Relaxed surfaces of NdHf2F11 (Ibam)

Miller indices refer to the conventional cell with roughly a = 7.7 Å, b = 10.0 Å, c = 10.9 Å. A slab's termination, or an adsorbate's site, needn't be the most stable one. Unless it was free, the lattice is the bulk crystal's, which may come from another functional.

A (100) slab (44 F, 8 Hf and 4 Nd atoms), relaxed in r2SCAN with the first 24 atoms held:
56
Lattice="10.0119 0 0 0 10.9269 0 0 0 23.4909" pbc="T T F"
F 3.147 1.497 10.602
F 6.865 3.966 10.602
F 6.865 6.961 10.602
F 3.147 9.429 10.602
Hf 1.809 0 10.842
F 7.818 0 10.819
F 2.194 5.463 10.819
Hf 8.203 5.463 10.842
F 5.768 1.41 11.63
F 4.244 4.054 11.63
F 4.244 6.873 11.63
F 5.768 9.517 11.63
F 0.762 1.41 11.861
F 9.25 4.054 11.861
F 9.25 6.873 11.861
F 0.762 9.517 11.861
Hf 6.815 0 12.649
Hf 3.197 5.463 12.649
F 2.812 0 12.672
F 7.2 5.463 12.672
F 8.153 1.497 12.889
F 1.859 3.966 12.889
F 1.859 6.961 12.889
F 8.153 9.429 12.889
F 8.731 1.427 7.706
F 1.281 4.036 7.706
F 1.281 6.891 7.706
F 8.731 9.5 7.706
Hf 8.146 0 8.79
Hf 1.865 5.463 8.79
F 2.199 0 8.94
F 6.434 1.287 8.868
F 3.577 4.177 8.868
F 7.813 5.463 8.94
F 3.577 6.75 8.868
F 6.434 9.64 8.868
F 9.948 0 9.781
F 0.064 5.463 9.781
Nd 5.006 2.732 9.931
Nd 5.006 8.195 9.931
Nd 0 2.732 13.56
Nd 0 8.195 13.56
F 4.942 0 13.71
F 5.07 5.463 13.71
F 7.205 0 14.551
F 1.429 1.287 14.623
F 8.583 4.177 14.623
F 2.807 5.463 14.551
F 8.583 6.75 14.623
F 1.429 9.64 14.623
Hf 3.14 0 14.701
Hf 6.871 5.463 14.701
F 3.725 1.427 15.785
F 6.287 4.036 15.785
F 6.287 6.891 15.785
F 3.725 9.5 15.785

A (100) slab (44 F, 8 Hf and 4 Nd atoms), relaxed in r2SCAN with the first 32 atoms held:
56
Lattice="10.0119 0 0 0 10.9269 0 0 0 23.4909" pbc="T T F"
F 8.731 1.427 6.456
F 1.281 4.036 6.456
F 1.281 6.891 6.456
F 8.731 9.5 6.456
Hf 8.146 0 7.54
Hf 1.865 5.463 7.54
F 6.434 1.287 7.618
F 3.577 4.177 7.618
F 3.577 6.75 7.618
F 6.434 9.64 7.618
F 2.199 0 7.69
F 7.813 5.463 7.69
F 9.948 0 8.531
F 0.064 5.463 8.531
Nd 5.006 2.732 8.681
Nd 5.006 8.195 8.681
F 3.147 1.497 9.352
F 6.865 3.966 9.352
F 6.865 6.961 9.352
F 3.147 9.429 9.352
Hf 1.809 0 9.592
F 7.818 0 9.569
F 2.194 5.463 9.569
Hf 8.203 5.463 9.592
F 5.768 1.41 10.38
F 4.244 4.054 10.38
F 4.244 6.873 10.38
F 5.768 9.517 10.38
F 0.762 1.41 10.611
F 9.25 4.054 10.611
F 9.25 6.873 10.611
F 0.762 9.517 10.611
F 2.794 0 11.449
F 7.218 5.463 11.449
Hf 6.83 0 11.468
Hf 3.181 5.463 11.468
F 8.15 1.59 11.585
F 1.862 3.874 11.585
F 1.862 7.053 11.585
F 8.15 9.337 11.585
Nd 0 2.732 12.309
Nd 0 8.195 12.309
F 4.989 0 12.515
F 5.023 5.463 12.515
F 7.358 0 13.326
F 2.654 5.463 13.326
F 1.419 1.283 13.403
F 8.593 4.181 13.403
F 8.593 6.746 13.403
F 1.419 9.644 13.403
Hf 3.123 0 13.463
Hf 6.889 5.463 13.463
F 3.728 1.429 14.535
F 6.284 4.034 14.535
F 6.284 6.893 14.535
F 3.728 9.498 14.535

A (100) slab with CO added as an adsorbate (1 C, 44 F, 8 Hf, 4 Nd and 1 O atoms), relaxed in r2SCAN with the first 32 atoms held:
58
Lattice="10.0119 0 0 0 10.9269 0 0 0 23.4909" pbc="T T F"
F 8.731 1.427 6.456
F 1.281 4.036 6.456
F 1.281 6.891 6.456
F 8.731 9.5 6.456
Hf 8.146 0 7.54
Hf 1.865 5.463 7.54
F 6.434 1.287 7.618
F 3.577 4.177 7.618
F 3.577 6.75 7.618
F 6.434 9.64 7.618
F 2.199 0 7.69
F 7.813 5.463 7.69
F 9.948 0 8.531
F 0.064 5.463 8.531
Nd 5.006 2.732 8.681
Nd 5.006 8.195 8.681
F 3.147 1.497 9.352
F 6.865 3.966 9.352
F 6.865 6.961 9.352
F 3.147 9.429 9.352
Hf 1.809 0 9.592
F 7.818 0 9.569
F 2.194 5.463 9.569
Hf 8.203 5.463 9.592
F 5.768 1.41 10.38
F 4.244 4.054 10.38
F 4.244 6.873 10.38
F 5.768 9.517 10.38
F 0.762 1.41 10.611
F 9.25 4.054 10.611
F 9.25 6.873 10.611
F 0.762 9.517 10.611
F 2.812 0.008 11.404
F 7.19 5.498 11.396
F 8.144 1.574 11.53
Hf 3.194 5.458 11.469
F 1.855 7.036 11.506
Hf 6.815 10.924 11.48
F 1.823 3.939 11.664
F 8.206 9.409 11.678
Nd 9.942 2.745 12.324
Nd 0.07 8.197 12.298
F 5.029 5.248 12.584
F 4.961 10.749 12.584
F 7.293 0.152 13.347
F 8.244 4.052 13.31
F 2.697 5.636 13.34
F 1.739 9.456 13.325
Hf 3.087 0.197 13.413
F 1.197 1.078 13.422
Hf 6.893 5.706 13.401
F 6.326 7.528 13.413
F 8.764 6.643 13.469
F 3.585 2.035 13.551
C 1.08 3.803 14.741
F 6.474 5.143 15.158
F 3.505 10.508 15.151
O 1.531 4.123 15.715

A (100) slab with CO added as an adsorbate (1 C, 44 F, 8 Hf, 4 Nd and 1 O atoms), relaxed in r2SCAN with the first 32 atoms held:
58
Lattice="10.0119 0 0 0 10.9269 0 0 0 23.4909" pbc="T T F"
F 8.731 1.427 6.456
F 1.281 4.036 6.456
F 1.281 6.891 6.456
F 8.731 9.5 6.456
Hf 8.146 0 7.54
Hf 1.865 5.463 7.54
F 6.434 1.287 7.618
F 3.577 4.177 7.618
F 3.577 6.75 7.618
F 6.434 9.64 7.618
F 2.199 0 7.69
F 7.813 5.463 7.69
F 9.948 0 8.531
F 0.064 5.463 8.531
Nd 5.006 2.732 8.681
Nd 5.006 8.195 8.681
F 3.147 1.497 9.352
F 6.865 3.966 9.352
F 6.865 6.961 9.352
F 3.147 9.429 9.352
Hf 1.809 0 9.592
F 7.818 0 9.569
F 2.194 5.463 9.569
Hf 8.203 5.463 9.592
F 5.768 1.41 10.38
F 4.244 4.054 10.38
F 4.244 6.873 10.38
F 5.768 9.517 10.38
F 0.762 1.41 10.611
F 9.25 4.054 10.611
F 9.25 6.873 10.611
F 0.762 9.517 10.611
F 7.199 5.452 11.402
F 2.817 10.888 11.396
F 1.863 3.887 11.509
Hf 3.198 5.464 11.479
F 8.169 9.358 11.487
Hf 6.811 10.923 11.473
F 8.2 1.492 11.721
F 1.806 6.974 11.693
Nd 0.081 2.727 12.321
Nd 9.939 8.197 12.3
F 4.969 0.251 12.579
F 5.049 5.658 12.583
F 1.767 1.419 13.302
F 2.721 5.275 13.342
F 8.28 6.921 13.324
F 7.259 10.662 13.344
F 8.801 4.361 13.421
Hf 6.919 5.259 13.411
F 3.699 8.876 13.409
Hf 3.12 10.694 13.403
F 6.395 3.426 13.529
F 1.251 9.749 13.467
O 9.088 1.709 14.642
F 3.523 0.329 15.164
F 6.508 5.87 15.152
C 8.472 1.255 15.477

A (100) slab (44 F, 8 Hf and 4 Nd atoms), relaxed in r2SCAN with the first 32 atoms held:
56
Lattice="10.0119 0 0 0 10.9269 0 0 0 23.4909" pbc="T T F"
F 8.731 1.427 6.456
F 1.281 4.036 6.456
F 1.281 6.891 6.456
F 8.731 9.5 6.456
Hf 8.146 0 7.54
Hf 1.865 5.463 7.54
F 6.434 1.287 7.618
F 3.577 4.177 7.618
F 3.577 6.75 7.618
F 6.434 9.64 7.618
F 2.199 0 7.69
F 7.813 5.463 7.69
F 9.948 0 8.531
F 0.064 5.463 8.531
Nd 5.006 2.732 8.681
Nd 5.006 8.195 8.681
F 3.147 1.497 9.352
F 6.865 3.966 9.352
F 6.865 6.961 9.352
F 3.147 9.429 9.352
Hf 1.809 0 9.592
F 7.818 0 9.569
F 2.194 5.463 9.569
Hf 8.203 5.463 9.592
F 5.768 1.41 10.38
F 4.244 4.054 10.38
F 4.244 6.873 10.38
F 5.768 9.517 10.38
F 0.762 1.41 10.611
F 9.25 4.054 10.611
F 9.25 6.873 10.611
F 0.762 9.517 10.611
F 2.805 0.024 11.406
F 7.207 5.487 11.406
Hf 6.81 0.001 11.478
F 8.156 1.581 11.491
Hf 3.202 5.465 11.478
F 1.856 7.044 11.49
F 1.802 3.966 11.718
F 8.21 9.43 11.717
Nd 9.926 2.733 12.304
Nd 0.085 8.196 12.304
F 5.047 5.228 12.574
F 4.965 10.694 12.573
F 7.275 0.237 13.339
F 8.312 4.075 13.329
F 2.737 5.702 13.339
F 1.697 9.539 13.329
Hf 3.114 0.241 13.41
Hf 6.897 5.706 13.409
F 6.291 7.512 13.442
F 1.266 1.213 13.467
F 3.72 2.047 13.454
F 8.746 6.677 13.468
F 3.527 10.555 15.148
F 6.487 5.102 15.151
